Relaxed structures: Im-3m K(111) on Fd-3m Bi2Ru2O7(111)

1 cell of K(111) on 1 of Bi2Ru2O7(111), with [1-10] along [10-1]; the film is strained by −3.2% and −3.2% in the plane and +1.6% along its normal. The learned potential PET-MAD placed the film on the substrate, for up to three pairs of terminations. DFT then relaxed up to 6 Å on each side of the interface, with the rest of the substrate held and the rest of the film rigid, and the same atoms of each slab alone.

The interface (Bi8K8O28Ru8), relaxed in r2SCAN+rVV10:
52
Lattice="7.2593 0 0 -3.6296 6.2867 0 0 0 34.56" pbc="T T F"
O 0.074 2.598 6.75
O -1.335 5.053 6.73
O 1.497 5.06 6.708
Bi 3.403 6.183 6.749
Ru -1.693 3.223 7.115
O 5.162 1.256 7.174
Ru 1.819 3.17 7.176
O 3.666 3.843 7.162
Ru 0.018 6.275 7.175
O 2.302 1.332 7.631
O 3.614 6.281 8.828
O -1.49 3.326 9.022
O 1.535 3.338 9.068
O 0.022 5.948 9.068
Bi 1.84 1.062 9.892
Ru 0.012 4.2 10.001
Bi 5.561 1.068 10.154
Bi 3.681 4.293 10.166
O 3.661 2.12 10.648
O -0.034 2.484 11.037
O -1.491 5.014 11.041
O 1.513 5.06 11.043
O 5.814 0.846 12.466
O 3.653 4.618 12.477
O 1.536 0.902 12.577
Ru -0.003 2.113 12.991
Bi 3.5 2.053 13.002
Ru -1.803 5.249 12.995
Ru 1.841 5.251 12.985
O 1.527 3.331 13.492
O -1.382 3.407 13.466
O 0.026 5.96 13.507
O 2.197 5.558 14.892
O 0.019 1.694 14.959
O -2.195 5.435 14.959
O 3.5 1.994 15.257
Bi 1.567 2.893 15.95
Bi -1.929 3.415 15.932
Bi 0.25 6.222 15.85
Ru 7.24 0.002 16.026
O 5.613 0.716 17.061
O 1.395 1.05 17.125
O 3.81 4.564 17.112
O -0.204 4.016 17.295
K 1.903 4.938 18.711
K -0.39 1.952 18.842
K -1.719 5.527 18.797
K 3.495 2.096 22.015
K 3.49 6.261 23.297
K -0.142 4.161 25.006
K 3.488 2.067 26.347
K 3.497 6.262 27.801

The strained slab of Im-3m K(111) alone (K8), relaxed in r2SCAN+rVV10:
8
Lattice="7.2593 0 0 -3.6296 6.2867 0 0 0 24" pbc="T T F"
K 3.504 2.099 6.759
K 3.497 6.279 8.19
K -0.144 4.173 9.578
K 3.48 2.074 11.267
K 3.48 6.265 12.738
K -0.152 4.165 14.446
K 3.479 2.071 15.787
K 3.488 6.267 17.241

The interface (Bi8K8O28Ru8), relaxed in r2SCAN+rVV10:
52
Lattice="7.2593 0 0 -3.6296 6.2867 0 0 0 35.84" pbc="T T F"
O 5.033 1.269 6.942
O 2.199 1.258 7.014
O 0.179 4.093 7.076
O 3.65 3.831 7.167
Bi 0.355 2.033 7.802
Ru 3.763 1.996 7.92
Bi -1.75 4.957 8.046
Bi 1.903 5.022 8.036
O -3.47 6.219 8.748
O 2.077 2.939 9.015
O 3.639 0.505 9.117
O 5.077 2.94 9.072
O -1.434 5.004 10.457
O 1.457 5.019 10.489
O -0.003 2.451 10.579
Bi 0.03 0.156 10.911
Ru 3.637 0 10.954
Ru 5.424 3.129 10.991
Ru 1.812 3.15 11.002
O 3.622 3.689 11.421
O 2.121 1.221 11.457
O 5.122 1.224 11.481
O -1.472 3.283 12.94
O 1.469 3.309 12.925
O -0.063 5.879 12.873
O 0.046 0.325 13.307
Bi 1.98 1.119 13.827
Bi 5.437 1.261 13.913
Ru 0.013 4.166 13.964
Bi 3.607 4.374 14.058
O -1.509 5.059 14.83
O 1.519 5.037 14.855
O -0.062 2.575 15.081
O 3.685 2.526 15.279
O 3.642 5.485 16.111
Ru -1.801 5.914 16.594
Ru 1.827 5.91 16.598
Ru 0.012 2.872 16.969
O 3.641 0.24 17.094
O 5.796 1.445 17.211
O 1.485 1.454 17.229
Bi 3.644 2.437 17.336
O -1.419 4.12 17.283
O 1.453 4.113 17.287
K 0.008 0.542 19.237
K 0.013 5.122 19.282
K 3.678 2.832 21.584
K 0.064 4.891 23.396
K 0.069 0.693 24.585
K 3.701 2.784 26.293
K 0.071 4.882 27.634
K 0.071 0.7 29.088
